Relaxed point defects in Bi2O3 (P-421c)

Each is one defect in a periodic cell, named by the atoms that it adds and removes. Nearby atoms may have rearranged, and its site needn't be the most stable one. Unless it was free, the lattice is the bulk crystal's, which may come from another functional.

Si in place of one Bi atom (Bi23O36Si, charge -1), loosely relaxed in r2SCAN:
60
Lattice="0 7.8511 5.6365 7.8511 0 5.6365 7.8511 7.8511 -5.6365" pbc="T T T"
O 7.653 8.725 -4.62
O 9.464 9.484 -2.742
O 6.424 6.325 -2.51
O 11.824 7.778 -2.287
Bi 5.952 8.406 -1.577
Bi 5.912 4.222 -1.452
Bi 9.934 7.64 -1.315
Bi 9.769 11.654 -1.323
O 7.813 11.713 -0.561
O 10.349 5.656 -0.225
O 5.241 10.179 -0.147
O 1.959 2.431 0.412
O 5.552 5.241 0.406
O 11.809 7.907 0.533
O 10.121 10.458 0.474
O 3.656 7.852 0.615
Bi 7.607 5.865 1.318
Bi 12.059 9.83 1.392
Bi 7.964 9.952 1.445
Bi 7.681 13.887 1.437
Bi 4.159 1.851 1.55
Bi 3.677 5.938 1.49
Bi 11.565 6.034 1.512
Bi 4.025 9.724 1.528
Si 0.748 2.075 1.557
Bi 11.649 13.81 1.553
O 7.874 3.948 2.292
O 7.768 11.853 2.354
O 6.149 1.419 2.495
O 9.531 6.474 2.538
O 6.097 9.338 2.611
O 9.544 14.162 2.703
O 1.61 6.141 2.764
O 6.445 6.261 3.089
O 9.109 9.54 3.237
O 3.883 7.786 3.394
O 11.775 7.969 3.37
Bi 5.904 4.223 4.056
Bi 9.623 3.645 4.215
Bi 9.67 11.613 4.151
Bi 5.861 0.283 4.337
Bi 1.973 7.581 4.343
Bi 9.896 7.666 4.305
Bi 5.764 8.114 4.322
Bi 13.722 12.04 4.265
O 7.742 3.997 5.013
O 5.078 2.275 5.096
O 7.798 11.848 5.139
O 5.173 10.152 5.316
O 10.282 5.485 5.435
O 2.478 5.582 5.497
O 5.554 5.287 5.891
O 13.45 13.357 5.889
O 10.066 10.466 5.952
O 3.908 7.842 6.203
Bi 8.06 9.919 6.948
Bi 7.678 5.535 6.987
O 7.917 3.515 7.722
O 6.404 6.03 8.655
O 9.195 9.427 8.7

Si in place of one Bi atom (Bi23O36Si, charge +1), loosely relaxed in r2SCAN:
60
Lattice="0 7.8511 5.6365 7.8511 0 5.6365 7.8511 7.8511 -5.6365" pbc="T T T"
O 6.318 6.195 -2.672
O 9.1 9.494 -2.568
O 11.807 7.792 -2.374
Bi 5.974 4.109 -1.576
Bi 9.95 7.625 -1.335
Bi 9.901 11.512 -1.243
Bi 5.704 7.662 -1.064
O 7.949 11.705 -0.442
O 10.321 5.668 -0.197
O 5.415 10.012 -0.242
O 5.482 5.654 -0.056
O 1.625 2.266 0.541
O 3.946 7.841 0.532
O 12.049 7.836 0.456
O 10.273 10.438 0.572
Bi 12.437 9.779 1.22
Bi 7.812 5.878 1.409
O 14.784 9.254 1.4
Bi 7.685 13.732 1.353
Bi 4.072 1.804 1.525
Bi 3.655 5.934 1.477
Bi 11.698 6.001 1.472
Bi 4.182 9.787 1.454
Bi 8.132 9.916 1.463
Bi 11.59 13.788 1.508
Si 0.444 2.228 1.752
O 7.907 3.965 2.33
O 7.899 11.831 2.351
O 1.699 6.377 2.549
O 9.574 6.526 2.503
O 6.192 9.438 2.642
O 9.492 14.215 2.664
O 6.556 6.361 3.089
O 3.909 7.824 3.316
O 9.17 9.538 3.305
O 11.826 7.78 3.368
Bi 5.897 4.334 4.047
Bi 5.909 0.246 4.115
Bi 9.726 11.624 4.199
Bi 13.911 11.892 4.235
Bi 2.016 7.585 4.301
Bi 9.892 7.655 4.285
Bi 5.751 8.175 4.316
Bi 9.557 3.53 4.384
O 4.991 2.326 4.835
O 7.685 4.085 5.088
O 7.806 11.807 5.152
O 4.965 10.22 5.276
O 2.465 5.56 5.435
O 10.185 5.493 5.509
O 5.511 5.348 5.889
O 10.142 10.485 5.996
O 13.486 13.041 5.956
O 3.837 7.82 6.138
Bi 8.114 9.942 6.95
Bi 7.664 5.698 6.97
O 7.949 3.789 7.89
O 6.096 9.168 7.878
O 6.432 6.084 8.738
O 9.027 9.442 8.82

Si in place of one Bi atom (Bi23O36Si, atomic moments summing to 0.7 μB), loosely relaxed in r2SCAN:
60
Lattice="0 7.8511 5.6365 7.8511 0 5.6365 7.8511 7.8511 -5.6365" pbc="T T T"
O 7.506 8.752 -4.445
O 9.451 9.51 -2.697
O 6.481 6.303 -2.398
O 11.813 7.775 -2.313
Bi 5.932 4.171 -1.473
Bi 9.757 11.701 -1.384
Bi 9.933 7.646 -1.322
Bi 5.824 8.227 -1.328
O 7.848 11.793 -0.523
O 10.324 5.639 -0.237
O 5.347 10.215 -0.045
O 1.867 2.385 0.447
O 5.575 5.226 0.376
O 10.131 10.475 0.441
O 3.899 7.873 0.531
O 11.762 7.899 0.483
Bi 12.015 9.856 1.227
Bi 7.638 5.836 1.318
Bi 3.73 5.947 1.438
Bi 11.557 6.022 1.474
Bi 7.946 9.99 1.451
Bi 11.634 13.81 1.546
Bi 7.676 13.958 1.484
Bi 4.136 1.836 1.555
Si 0.684 2.075 1.629
Bi 4.038 9.741 1.56
O 7.881 3.936 2.298
O 7.802 11.879 2.366
O 9.523 6.481 2.513
O 6.119 9.405 2.668
O 9.557 14.195 2.67
O 1.634 6.112 2.767
O 6.485 6.291 3.077
O 9.151 9.536 3.193
O 11.781 7.925 3.341
O 3.879 7.806 3.368
Bi 5.908 4.275 4.044
Bi 9.678 11.59 4.144
Bi 5.869 0.25 4.262
Bi 9.603 3.595 4.253
Bi 1.986 7.562 4.339
Bi 9.879 7.656 4.26
Bi 5.743 8.133 4.343
Bi 13.763 12.048 4.296
O 5.019 2.284 4.963
O 7.723 3.997 5.033
O 7.808 11.768 5.14
O 5.109 10.143 5.302
O 10.31 5.513 5.41
O 2.503 5.585 5.477
O 5.562 5.306 5.898
O 10.1 10.427 5.933
O 13.437 13.39 5.882
O 3.876 7.836 6.19
Bi 8.071 9.91 6.938
Bi 7.671 5.545 6.995
O 7.875 3.537 7.786
O 6.141 9.206 8.047
O 6.42 6.06 8.682
O 9.178 9.424 8.709

Si in place of one Bi atom (Bi23O36Si, charge +1), loosely relaxed in HSE06:
60
Lattice="0 7.8511 5.6365 7.8511 0 5.6365 7.8511 7.8511 -5.6365" pbc="T T T"
O 6.354 6.181 -2.633
O 9.089 9.5 -2.568
O 11.799 7.795 -2.368
Bi 5.986 4.122 -1.565
Bi 9.935 7.62 -1.371
Bi 9.888 11.501 -1.239
Bi 5.686 7.647 -1.042
O 7.948 11.705 -0.446
O 10.35 5.684 -0.233
O 5.381 10.043 -0.246
O 5.458 5.656 -0.079
O 1.588 2.28 0.549
O 3.958 7.839 0.543
O 12.062 7.843 0.473
O 10.277 10.45 0.56
Bi 12.472 9.769 1.216
Bi 7.794 5.876 1.446
Bi 11.685 6.005 1.434
O 14.779 9.281 1.413
Bi 4.195 9.785 1.448
Bi 7.674 13.726 1.379
Bi 4.104 1.795 1.514
Bi 3.622 5.934 1.467
Bi 8.161 9.922 1.465
Bi 11.572 13.791 1.478
Si 0.43 2.236 1.757
O 7.901 3.963 2.324
O 7.894 11.822 2.347
O 1.7 6.397 2.526
O 9.555 6.539 2.486
O 6.194 9.392 2.605
O 9.489 14.228 2.635
O 6.551 6.338 3.107
O 3.907 7.832 3.329
O 9.205 9.539 3.289
O 11.825 7.753 3.388
Bi 5.888 0.24 4.122
Bi 5.889 4.332 4.07
Bi 9.719 11.608 4.222
Bi 2.022 7.578 4.279
Bi 9.897 7.644 4.261
Bi 5.75 8.183 4.294
Bi 13.916 11.903 4.258
Bi 9.542 3.522 4.407
O 5.041 2.319 4.859
O 7.68 4.101 5.078
O 7.806 11.802 5.145
O 5.02 10.21 5.294
O 2.48 5.561 5.401
O 10.204 5.498 5.488
O 5.502 5.324 5.907
O 10.129 10.486 6.01
O 13.479 13.062 5.955
O 3.842 7.819 6.141
Bi 7.635 5.693 6.985
Bi 8.123 9.95 6.966
O 7.924 3.792 7.885
O 6.088 9.165 7.902
O 6.448 6.082 8.748
O 9.049 9.451 8.812

Si in place of one Bi atom (Bi23O36Si, atomic moments summing to 0.6 μB), loosely relaxed in HSE06:
60
Lattice="0 7.8511 5.6365 7.8511 0 5.6365 7.8511 7.8511 -5.6365" pbc="T T T"
O 6.365 6.193 -2.63
O 9.094 9.497 -2.585
O 11.81 7.78 -2.374
Bi 5.982 4.118 -1.577
Bi 9.923 7.621 -1.338
Bi 9.892 11.496 -1.243
Bi 5.718 7.662 -1.042
O 7.95 11.706 -0.46
O 10.325 5.68 -0.204
O 5.414 10.067 -0.195
O 5.456 5.671 -0.095
O 1.587 2.281 0.532
O 12.055 7.846 0.466
O 10.274 10.398 0.529
O 3.966 7.848 0.552
Bi 12.449 9.775 1.221
Bi 7.792 5.898 1.407
O 14.781 9.287 1.401
Bi 8.121 9.893 1.444
Bi 7.688 13.727 1.39
Bi 4.094 1.798 1.515
Bi 3.634 5.934 1.452
Bi 11.675 6.021 1.466
Bi 4.18 9.79 1.466
Bi 11.594 13.791 1.497
Si 0.435 2.239 1.745
O 7.945 3.933 2.367
O 7.867 11.824 2.351
O 1.706 6.368 2.541
O 9.546 6.55 2.483
O 6.185 9.398 2.632
O 9.494 14.209 2.664
O 6.544 6.357 3.099
O 3.905 7.812 3.342
O 9.202 9.541 3.266
O 11.813 7.764 3.373
Bi 5.906 4.342 4.05
Bi 5.884 0.236 4.12
Bi 9.708 11.611 4.21
Bi 2.021 7.566 4.289
Bi 9.89 7.674 4.251
Bi 5.753 8.165 4.305
Bi 13.902 11.914 4.269
Bi 9.532 3.531 4.371
O 5.045 2.333 4.862
O 7.681 4.118 5.093
O 7.797 11.78 5.151
O 5.007 10.219 5.3
O 2.483 5.535 5.431
O 10.198 5.488 5.49
O 5.504 5.372 5.87
O 10.142 10.458 5.983
O 13.482 13.087 5.958
O 3.821 7.822 6.148
Bi 7.656 5.697 6.979
Bi 8.123 9.941 6.972
O 7.933 3.792 7.878
O 6.085 9.169 7.901
O 6.45 6.085 8.738
O 9.08 9.409 8.807

Si in place of one Bi atom (Bi23O36Si, charge -1), loosely relaxed in HSE06:
60
Lattice="0 7.8511 5.6365 7.8511 0 5.6365 7.8511 7.8511 -5.6365" pbc="T T T"
O 7.669 8.746 -4.611
O 9.46 9.5 -2.732
O 6.436 6.318 -2.493
O 11.822 7.775 -2.271
Bi 5.921 8.415 -1.594
Bi 5.918 4.247 -1.442
Bi 9.927 7.639 -1.349
Bi 9.774 11.619 -1.298
O 7.822 11.699 -0.558
O 10.341 5.676 -0.248
O 5.215 10.18 -0.164
O 1.943 2.447 0.427
O 5.553 5.256 0.394
O 11.814 7.906 0.543
O 10.142 10.456 0.477
O 3.634 7.866 0.621
Bi 7.589 5.854 1.34
Bi 12.091 9.808 1.399
Bi 4.178 1.842 1.539
Bi 3.662 5.951 1.466
Bi 11.544 6.031 1.478
Bi 4.036 9.727 1.511
Bi 7.983 9.96 1.466
Bi 11.626 13.813 1.535
Bi 7.663 13.885 1.456
Si 0.747 2.078 1.562
O 7.865 3.943 2.281
O 7.782 11.854 2.35
O 6.135 1.394 2.489
O 9.525 6.501 2.508
O 6.102 9.32 2.589
O 1.624 6.184 2.716
O 9.538 14.196 2.663
O 6.447 6.246 3.108
O 9.121 9.55 3.246
O 3.886 7.795 3.406
O 11.752 7.944 3.383
Bi 5.903 4.243 4.089
Bi 9.618 3.625 4.241
Bi 9.663 11.599 4.172
Bi 5.848 0.295 4.337
Bi 1.981 7.567 4.316
Bi 9.882 7.64 4.286
Bi 5.758 8.136 4.31
Bi 13.743 12.033 4.269
O 7.745 4.018 5.001
O 5.124 2.261 5.129
O 7.795 11.845 5.127
O 5.169 10.148 5.317
O 10.322 5.482 5.4
O 2.489 5.576 5.477
O 5.545 5.274 5.913
O 13.437 13.329 5.889
O 10.055 10.489 5.975
O 3.92 7.837 6.214
Bi 7.67 5.526 7.009
Bi 8.073 9.921 6.97
O 7.905 3.514 7.715
O 6.441 6.005 8.68
O 9.173 9.427 8.72
